Relaxed structures: Fm-3m CaF2(110) on Pnnm RuSb2(110)

4 cells of CaF2(110) on 3 of RuSb2(110), with [1-11] along [1-11]; the film is strained by +2.2% and +1.2% in the plane and −1.5% along its normal. The learned potential PET-MAD placed the film on the substrate, for up to three pairs of terminations. DFT then relaxed up to 6 Å on each side of the interface, with the rest of the substrate held and the rest of the film rigid, and the same atoms of each slab alone.

The interface (40 Ca, 80 F, 30 Ru and 60 Sb atoms), relaxed in r2SCAN+rVV10:
210
Lattice="3.2012 8.9645 0 -9.6037 0 0 0 0 53.76" pbc="T T F"
Sb -6.402 3.891 6.505
Sb -3.2 3.891 6.505
Sb 0.001 3.891 6.505
Sb -4.799 8.887 7.449
Sb -1.598 8.887 7.449
Sb 1.603 8.887 7.449
Ru -8.003 2.451 8.134
Ru -4.802 2.451 8.134
Ru -1.601 2.451 8.134
Ru -6.402 6.933 8.221
Ru -3.201 6.933 8.221
Ru 0 6.933 8.221
Sb -4.798 4.994 9.031
Sb -1.597 4.994 9.031
Sb 1.604 4.994 9.031
Sb -6.401 1.89 10.195
Sb -3.199 1.89 10.195
Sb 0.002 1.89 10.195
Sb -6.402 8.002 10.593
Sb -3.201 8.002 10.593
Sb 0 8.002 10.593
Sb -4.802 4.89 11.861
Sb -1.601 4.89 11.861
Sb 1.601 4.89 11.861
Ru -6.403 2.922 12.647
Ru -3.201 2.922 12.647
Ru 0 2.922 12.647
Ru -4.802 7.405 12.647
Ru -1.601 7.405 12.647
Ru 1.601 7.405 12.647
Sb -8.003 0.955 13.432
Sb -4.802 0.955 13.432
Sb -1.601 0.955 13.432
Sb -6.402 6.853 14.693
Sb -3.201 6.853 14.693
Sb 0 6.853 14.693
Sb -6.403 3.994 15.053
Sb -3.201 3.994 15.053
Sb 0 3.994 15.053
Sb -8.003 0.928 16.314
Sb -4.802 0.928 16.314
Sb -1.601 0.928 16.314
Ru -8.003 3.442 17.099
Ru -4.802 3.442 17.099
Ru -1.601 3.442 17.099
Ru -6.403 7.925 17.099
Ru -3.201 7.925 17.099
Ru 0 7.925 17.099
Sb -4.802 5.957 17.884
Sb -1.601 5.957 17.884
Sb 1.601 5.957 17.884
Sb -6.403 2.891 19.145
Sb -3.201 2.891 19.145
Sb 0 2.891 19.145
Sb -6.403 0.032 19.505
Sb -3.201 0.032 19.505
Sb 0 0.032 19.505
Sb -4.802 5.93 20.765
Sb -1.601 5.93 20.765
Sb 1.601 5.93 20.765
Ru -6.403 3.962 21.551
Ru -3.201 3.962 21.551
Ru 0 3.962 21.551
Ru -4.802 8.445 21.551
Ru -1.601 8.445 21.551
Ru 1.601 8.445 21.551
Sb -8.003 1.994 22.336
Sb -4.802 1.994 22.336
Sb -1.601 1.994 22.336
Sb -3.197 7.805 23.57
Sb -6.384 7.853 23.582
Sb -0.026 7.904 23.627
Sb -6.395 4.996 23.965
Sb -3.195 4.957 24.031
Sb -0.05 5.023 23.987
Sb -1.522 1.816 25.186
Sb -4.92 1.908 25.155
Sb -7.933 1.951 25.215
Ru 1.558 4.507 25.943
Ru -3.168 8.83 25.895
Ru -6.212 8.896 25.908
Ru -3.336 0.034 26.032
Ru -4.831 4.442 26.033
Ru -1.57 4.348 26.129
Sb 1.645 7.056 26.638
Sb -1.574 6.93 26.786
Sb -4.75 6.96 26.761
Sb -3.304 2.748 27.475
Sb 0.217 3.215 27.786
Sb -6.548 4.896 28.128
F 0.189 4.509 29.546
F -5.756 0.626 30.196
F -0.863 0.66 30.199
F -4.156 5.036 30.216
Ca 1.558 7.541 30.238
Ca -8.118 0.633 30.312
F -7.285 2.753 30.334
Ca -1.884 5.098 30.287
F -0.686 7.063 30.346
F -5.76 7.488 30.289
Ca -4.968 2.814 30.396
F -2.633 2.947 30.372
F 2.116 6.147 31.928
Ca -4.966 6.218 32.011
Ca -1.716 8.431 32.008
F -8.969 1.74 32.144
Ca -1.714 1.763 32.055
Ca -8.149 3.925 32.081
F -0.874 4.06 32.078
F -2.606 6.243 32.103
F -4.11 8.467 32.124
F 0.697 8.53 32.095
F -4.151 1.691 32.161
F -5.769 4.006 32.163
F -5.796 7.301 33.921
Ca -8.137 0.591 33.993
F -5.746 0.601 33.99
F -0.925 0.591 33.995
F -7.335 2.828 33.978
Ca -4.936 2.845 34.009
F -2.525 2.876 33.963
F -4.127 5.086 33.982
Ca -1.742 5.105 33.981
F 0.678 5.095 33.986
F -0.918 7.319 33.95
Ca 1.447 7.329 33.963
F -8.951 1.734 35.859
F -4.131 1.717 35.859
Ca -1.739 1.725 35.86
Ca -8.142 3.966 35.86
F -5.75 3.975 35.859
F -0.93 3.958 35.859
F -7.333 6.2 35.859
Ca -4.94 6.207 35.86
F -2.549 6.216 35.859
F -4.132 8.441 35.859
Ca -1.739 8.449 35.86
F 0.652 8.457 35.859
Ca -8.142 0.605 37.749
F -5.75 0.614 37.748
F -0.93 0.597 37.749
F -7.333 2.838 37.749
Ca -4.94 2.846 37.749
F -2.549 2.855 37.748
F -4.131 5.079 37.749
Ca -1.739 5.087 37.749
F 0.653 5.096 37.748
F -5.75 7.337 37.748
F -0.93 7.32 37.749
Ca 1.462 7.328 37.749
F -8.951 1.734 39.637
F -4.131 1.717 39.638
Ca -1.739 1.725 39.638
Ca -8.142 3.966 39.638
F -5.75 3.975 39.637
F -0.93 3.958 39.638
F -7.333 6.2 39.638
Ca -4.94 6.207 39.638
F -2.549 6.216 39.637
F -4.132 8.441 39.638
Ca -1.739 8.449 39.638
F 0.652 8.457 39.637
Ca -8.142 0.605 41.527
F -5.75 0.614 41.526
F -0.93 0.597 41.527
F -7.333 2.838 41.527
Ca -4.94 2.846 41.527
F -2.549 2.855 41.526
F -4.131 5.079 41.527
Ca -1.739 5.087 41.527
F 0.653 5.096 41.526
F -5.75 7.337 41.526
F -0.93 7.32 41.527
Ca 1.462 7.328 41.527
F -8.948 1.731 43.426
F -4.13 1.718 43.426
Ca -1.738 1.725 43.387
Ca -8.14 3.966 43.387
F -5.747 3.973 43.426
F -0.929 3.959 43.426
F -7.331 6.2 43.426
Ca -4.939 6.208 43.387
F -2.546 6.214 43.426
F -4.13 8.441 43.426
Ca -1.738 8.449 43.387
F 0.655 8.455 43.426
F -5.752 0.622 45.28
F -0.923 0.591 45.279
F -7.325 2.832 45.279
F -2.551 2.863 45.28
F -4.124 5.073 45.279
F 0.65 5.105 45.28
F -5.752 7.346 45.28
F -0.923 7.314 45.279
Ca -8.139 0.605 45.388
Ca -4.938 2.846 45.388
Ca -1.737 5.087 45.388
Ca 1.465 7.328 45.388
Ca -1.735 1.725 47.022
Ca -8.137 3.966 47.022
Ca -4.936 6.207 47.022
Ca -1.735 8.449 47.022
F -4.078 1.655 47.204
F 0.609 1.796 47.206
F -0.876 3.896 47.204
F -5.794 4.037 47.206
F -7.279 6.137 47.204
F -2.592 6.278 47.206
F -4.078 8.378 47.204
F 0.609 8.519 47.206

The strained slab of Fm-3m CaF2(110) alone (40 Ca and 80 F atoms), relaxed in r2SCAN+rVV10:
120
Lattice="3.2012 8.9645 0 -9.6037 0 0 0 0 30.24" pbc="T T F"
F -0.899 0.538 6.624
F -5.81 0.672 6.624
F -7.301 2.779 6.624
F -2.608 2.913 6.623
F -4.101 5.021 6.624
F 0.592 5.154 6.624
F -0.899 7.261 6.624
F -5.81 7.395 6.624
Ca -8.157 0.605 6.787
Ca -4.955 2.847 6.787
Ca -1.754 5.087 6.787
Ca 1.447 7.329 6.787
Ca -1.755 1.726 8.433
Ca -8.157 3.967 8.433
Ca -4.956 6.208 8.433
Ca -1.755 8.449 8.432
F -8.97 1.741 8.535
F -4.143 1.712 8.536
F -5.769 3.982 8.535
F -0.942 3.953 8.536
F -7.345 6.194 8.536
F -2.568 6.223 8.535
F -4.143 8.435 8.536
F 0.634 8.465 8.535
Ca -8.159 0.606 10.427
F -5.766 0.613 10.392
F -0.947 0.598 10.392
F -7.349 2.84 10.392
Ca -4.957 2.847 10.427
F -2.565 2.854 10.392
F -4.148 5.081 10.392
Ca -1.756 5.088 10.427
F 0.637 5.095 10.392
F -5.766 7.336 10.392
F -0.947 7.322 10.392
Ca 1.445 7.329 10.427
F -8.969 1.735 12.286
F -4.149 1.718 12.287
Ca -1.757 1.726 12.287
Ca -8.159 3.968 12.287
F -5.768 3.976 12.286
F -0.948 3.96 12.287
F -7.35 6.201 12.287
Ca -4.958 6.209 12.287
F -2.566 6.218 12.286
F -4.149 8.442 12.287
Ca -1.757 8.45 12.287
F 0.635 8.459 12.286
Ca -8.159 0.606 14.176
F -5.768 0.615 14.175
F -0.948 0.598 14.176
F -7.35 2.839 14.176
Ca -4.958 2.847 14.176
F -2.566 2.856 14.175
F -4.149 5.08 14.176
Ca -1.757 5.088 14.176
F 0.635 5.097 14.175
F -5.768 7.338 14.175
F -0.948 7.321 14.176
Ca 1.444 7.329 14.176
F -8.969 1.735 16.065
F -4.149 1.718 16.066
Ca -1.757 1.726 16.066
Ca -8.159 3.968 16.066
F -5.768 3.976 16.065
F -0.948 3.96 16.066
F -7.35 6.201 16.066
Ca -4.958 6.209 16.066
F -2.566 6.218 16.065
F -4.149 8.442 16.066
Ca -1.757 8.45 16.066
F 0.635 8.459 16.065
Ca -8.159 0.606 17.955
F -5.768 0.615 17.954
F -0.948 0.598 17.955
F -7.35 2.839 17.955
Ca -4.958 2.847 17.955
F -2.566 2.856 17.954
F -4.149 5.08 17.955
Ca -1.757 5.088 17.955
F 0.635 5.097 17.954
F -5.768 7.338 17.954
F -0.948 7.321 17.955
Ca 1.444 7.329 17.955
Ca -1.755 1.726 19.815
Ca -8.158 3.968 19.815
Ca -4.957 6.209 19.815
Ca -1.755 8.45 19.815
F -8.966 1.733 19.854
F -4.147 1.719 19.853
F -5.765 3.974 19.854
F -0.946 3.96 19.853
F -7.349 6.201 19.853
F -2.564 6.215 19.854
F -4.148 8.442 19.853
F 0.638 8.456 19.854
F -5.77 0.624 21.707
F -0.941 0.592 21.707
F -7.343 2.833 21.707
F -2.569 2.865 21.707
F -4.142 5.074 21.707
F 0.633 5.106 21.707
F -5.77 7.347 21.707
F -0.941 7.315 21.707
Ca -8.157 0.606 21.816
Ca -4.955 2.847 21.816
Ca -1.754 5.088 21.816
Ca 1.447 7.329 21.816
Ca -1.753 1.726 23.45
Ca -8.155 3.968 23.45
Ca -4.954 6.209 23.45
Ca -1.753 8.45 23.45
F -4.095 1.656 23.632
F 0.591 1.797 23.634
F -0.894 3.897 23.632
F -5.811 4.038 23.634
F -7.296 6.138 23.632
F -2.61 6.279 23.634
F -4.095 8.379 23.632
F 0.591 8.52 23.634
